Relaxed structures: P42/mnm GeO2(110) on F-43m GaN(110)

3 cells of GeO2(110) on 4 of GaN(110), with [1-10] along [1-10]; the film is strained by +4.3% and +2.2% in the plane and −1.2% along its normal. The learned potential PET-MAD placed the film on the substrate, for up to three pairs of terminations. DFT then relaxed up to 6 Å on each side of the interface, with the rest of the substrate held and the rest of the film rigid, and the same atoms of each slab alone.

The interface (48 Ga, 36 Ge, 48 N and 72 O atoms), relaxed in r2SCAN+rVV10:
204
Lattice="6.359 0 0 0 8.993 0 0 0 50.4" pbc="T T F"
N 0.003 3.362 6.548
N 3.182 3.362 6.548
N 0.003 7.858 6.548
N 3.182 7.858 6.548
Ga 1.592 2.466 6.776
Ga 4.771 2.466 6.776
Ga 1.592 6.962 6.776
Ga 4.771 6.962 6.776
Ga 0.002 0.015 8.106
Ga 3.182 0.015 8.106
N 1.591 1.116 8.146
N 4.771 1.116 8.146
Ga 0.002 4.512 8.106
Ga 3.182 4.512 8.106
N 1.591 5.612 8.146
N 4.771 5.612 8.146
N 0.001 3.382 9.731
N 3.18 3.382 9.731
N 0.001 7.878 9.731
N 3.18 7.878 9.731
Ga 1.591 2.258 9.758
Ga 4.77 2.258 9.758
Ga 1.591 6.754 9.758
Ga 4.77 6.754 9.758
Ga 0 0 11.324
Ga 3.179 0 11.324
N 1.59 1.124 11.324
N 4.769 1.124 11.324
Ga 0 4.497 11.324
Ga 3.179 4.497 11.324
N 1.59 5.621 11.324
N 4.769 5.621 11.324
Ga 1.59 2.248 12.913
Ga 4.769 2.248 12.913
N 0 3.372 12.913
N 3.179 3.372 12.913
Ga 1.59 6.745 12.913
Ga 4.769 6.745 12.913
N 0 7.869 12.913
N 3.179 7.869 12.913
Ga 0 0 14.503
Ga 3.179 0 14.503
N 1.59 1.124 14.503
N 4.769 1.124 14.503
Ga 0 4.497 14.503
Ga 3.179 4.497 14.503
N 1.59 5.621 14.503
N 4.769 5.621 14.503
Ga 1.59 2.248 16.093
Ga 4.769 2.248 16.093
N 0 3.372 16.093
N 3.179 3.372 16.093
Ga 1.59 6.745 16.093
Ga 4.769 6.745 16.093
N 0 7.869 16.093
N 3.179 7.869 16.093
Ga 0 0 17.683
Ga 3.179 0 17.683
N 1.59 1.124 17.683
N 4.769 1.124 17.683
Ga 0 4.497 17.683
Ga 3.179 4.497 17.683
N 1.59 5.621 17.683
N 4.769 5.621 17.683
Ga 1.586 2.243 19.269
Ga 4.776 2.241 19.272
N 0.001 3.376 19.281
N 3.181 3.367 19.257
Ga 1.583 6.745 19.275
Ga 4.778 6.746 19.276
N 0.002 7.871 19.281
N 3.18 7.857 19.258
N 1.592 1.101 20.835
N 4.772 1.099 20.841
Ga 3.184 4.533 20.806
Ga 3.182 8.968 20.834
Ga 0.001 4.513 20.871
N 1.585 5.641 20.865
N 4.779 5.644 20.868
Ga 0.003 8.971 20.895
Ga 1.594 2.264 22.42
Ga 4.775 2.26 22.429
N 3.186 3.349 22.353
N 0.003 3.354 22.449
Ga 1.566 6.738 22.532
Ga 4.803 6.735 22.54
N 3.186 7.82 22.454
N 0.005 7.889 22.561
Ga 3.186 0.226 23.747
Ga 3.189 4.636 23.751
Ga 0.011 0.275 24.018
N 1.639 1.171 23.969
N 4.736 1.166 23.988
Ga 0.006 4.512 24.03
N 1.599 5.497 23.997
N 4.771 5.505 24.024
O 0.062 3.602 25.926
O 0.061 0.457 26.052
O 0.065 6.568 26.1
Ge 0.072 2.045 27.03
O 2.058 2.049 27.09
O 4.448 2.051 27.11
O 2.071 5.021 27.131
O 4.439 5.022 27.148
Ge 0.073 5.066 27.116
O 2.074 8.037 27.102
O 4.433 8.033 27.112
Ge 0.073 8.008 27.195
Ge 3.255 0.54 27.321
Ge 3.256 6.53 27.311
Ge 3.254 3.538 27.354
O 0.078 0.542 28.422
O 0.074 3.536 28.357
O 0.077 6.534 28.48
O 3.251 0.546 29.133
O 3.255 6.535 29.133
O 3.25 3.529 29.151
Ge 0.076 0.541 30.281
O 1.313 2.047 30.311
O 5.194 2.043 30.301
Ge 0.073 3.535 30.264
O 1.318 5.021 30.32
O 5.189 5.028 30.307
Ge 0.079 6.536 30.308
O 1.326 8.043 30.333
Ge 3.254 8.034 30.345
O 5.184 8.039 30.33
Ge 3.253 2.035 30.356
Ge 3.253 5.037 30.352
O 3.252 0.539 31.504
O 3.252 3.537 31.504
O 3.252 6.534 31.504
O 0.073 0.539 32.195
O 0.073 3.536 32.195
O 0.073 6.534 32.195
Ge 3.253 0.537 33.386
Ge 0.073 2.037 33.386
O 2.023 2.033 33.386
O 4.484 2.042 33.385
Ge 3.253 3.534 33.386
Ge 0.073 5.035 33.386
O 2.023 5.031 33.386
O 4.484 5.04 33.385
Ge 3.253 6.532 33.386
Ge 0.073 8.033 33.386
O 2.023 8.029 33.386
O 4.484 8.038 33.385
O 0.073 0.539 34.576
O 0.073 3.537 34.576
O 0.073 6.534 34.576
O 3.253 0.539 35.267
O 3.253 3.536 35.267
O 3.253 6.534 35.267
Ge 0.074 0.537 36.458
O 1.304 2.042 36.457
Ge 3.253 2.037 36.458
O 5.202 2.033 36.458
Ge 0.074 3.534 36.458
O 1.304 5.04 36.457
Ge 3.253 5.035 36.458
O 5.202 5.031 36.458
Ge 0.074 6.532 36.458
O 1.304 8.038 36.457
Ge 3.253 8.033 36.458
O 5.202 8.029 36.458
O 3.252 0.539 37.648
O 3.252 3.537 37.648
O 3.252 6.534 37.648
O 0.073 0.539 38.339
O 0.073 3.536 38.339
O 0.073 6.534 38.339
Ge 0.071 2.037 39.476
O 2 2.037 39.52
O 4.503 2.037 39.519
Ge 0.071 5.034 39.476
O 2 5.035 39.52
O 4.503 5.035 39.519
Ge 0.071 8.032 39.476
O 2 8.032 39.52
O 4.503 8.033 39.519
Ge 3.251 0.537 39.569
Ge 3.251 3.534 39.569
Ge 3.251 6.532 39.569
O 0.071 0.538 40.699
O 0.071 3.536 40.699
O 0.071 6.534 40.699
O 3.252 0.537 41.419
O 3.252 3.535 41.419
O 3.252 6.533 41.419
Ge 0.072 0.538 42.493
Ge 0.072 3.536 42.493
Ge 0.072 6.533 42.493
O 1.243 2.039 42.762
Ge 3.252 2.038 42.781
O 5.261 2.039 42.764
O 1.243 5.037 42.762
Ge 3.252 5.036 42.781
O 5.261 5.036 42.764
O 1.243 8.034 42.762
Ge 3.252 8.034 42.781
O 5.261 8.034 42.764
O 3.25 0.54 43.824
O 3.25 3.537 43.824
O 3.25 6.535 43.824

The strained slab of P42/mnm GeO2(110) alone (36 Ge and 72 O atoms), relaxed in r2SCAN+rVV10:
108
Lattice="6.359 0 0 0 8.993 0 0 0 32" pbc="T T F"
O 0.08 0.552 7.101
O 0.082 3.549 7.1
O 0.083 6.547 7.101
Ge 0.083 2.051 8.136
Ge 0.078 5.048 8.136
Ge 0.081 8.046 8.136
O 2.091 2.051 8.174
O 4.433 2.053 8.174
O 2.086 5.049 8.171
O 4.429 5.05 8.178
O 2.089 8.048 8.174
O 4.432 8.045 8.175
Ge 3.262 0.552 8.434
Ge 3.259 3.55 8.434
Ge 3.257 6.548 8.434
O 0.085 0.551 9.504
O 0.079 3.549 9.504
O 0.074 6.546 9.504
O 3.263 0.552 10.223
O 3.261 3.551 10.224
O 3.257 6.548 10.223
Ge 0.081 0.552 11.35
O 5.186 2.049 11.404
O 1.33 2.052 11.401
Ge 3.258 2.051 11.443
Ge 0.078 3.549 11.35
O 1.329 5.048 11.399
Ge 3.257 5.049 11.443
O 5.185 5.048 11.404
Ge 0.077 6.546 11.35
O 1.331 8.044 11.403
Ge 3.259 8.046 11.443
O 5.188 8.047 11.403
O 3.257 0.552 12.583
O 3.257 3.55 12.583
O 3.257 6.548 12.583
O 0.077 0.552 13.274
O 0.077 3.55 13.274
O 0.077 6.548 13.274
Ge 3.258 0.55 14.465
O 2.027 2.047 14.465
Ge 0.077 2.051 14.464
O 4.488 2.056 14.464
Ge 3.258 3.548 14.465
Ge 0.077 5.048 14.464
O 2.027 5.044 14.465
O 4.488 5.053 14.464
Ge 3.258 6.546 14.465
Ge 0.077 8.046 14.464
O 2.027 8.042 14.465
O 4.488 8.051 14.464
O 0.077 0.552 15.655
O 0.077 3.55 15.655
O 0.077 6.548 15.655
O 3.257 0.552 16.346
O 3.257 3.55 16.346
O 3.257 6.548 16.346
Ge 0.078 0.55 17.537
O 5.207 2.047 17.537
O 1.309 2.056 17.536
Ge 3.257 2.051 17.537
Ge 0.078 3.548 17.537
Ge 3.257 5.048 17.537
O 5.207 5.044 17.537
O 1.309 5.053 17.536
Ge 0.078 6.546 17.537
Ge 3.257 8.046 17.537
O 5.207 8.042 17.537
O 1.309 8.051 17.536
O 3.257 0.552 18.727
O 3.257 3.55 18.727
O 3.257 6.548 18.727
O 0.077 0.552 19.418
O 0.077 3.55 19.418
O 0.077 6.548 19.418
Ge 3.255 0.55 20.648
Ge 0.076 2.05 20.555
O 2.004 2.05 20.599
O 4.507 2.05 20.598
Ge 3.255 3.548 20.648
Ge 0.076 5.048 20.555
O 2.004 5.048 20.599
O 4.507 5.048 20.598
Ge 3.255 6.545 20.648
Ge 0.076 8.045 20.555
O 2.004 8.046 20.599
O 4.507 8.046 20.598
O 0.075 0.552 21.778
O 0.075 3.55 21.778
O 0.075 6.547 21.778
O 3.256 0.551 22.498
O 3.256 3.548 22.498
O 3.256 6.546 22.498
Ge 0.076 0.551 23.572
Ge 0.076 3.549 23.572
Ge 0.076 6.547 23.572
O 1.247 2.052 23.841
O 5.265 2.052 23.843
O 1.247 5.05 23.841
O 5.265 5.05 23.843
O 1.247 8.048 23.841
O 5.265 8.047 23.843
Ge 3.256 2.052 23.86
Ge 3.256 5.049 23.86
Ge 3.256 8.047 23.86
O 3.254 0.553 24.902
O 3.254 3.551 24.902
O 3.254 6.548 24.902
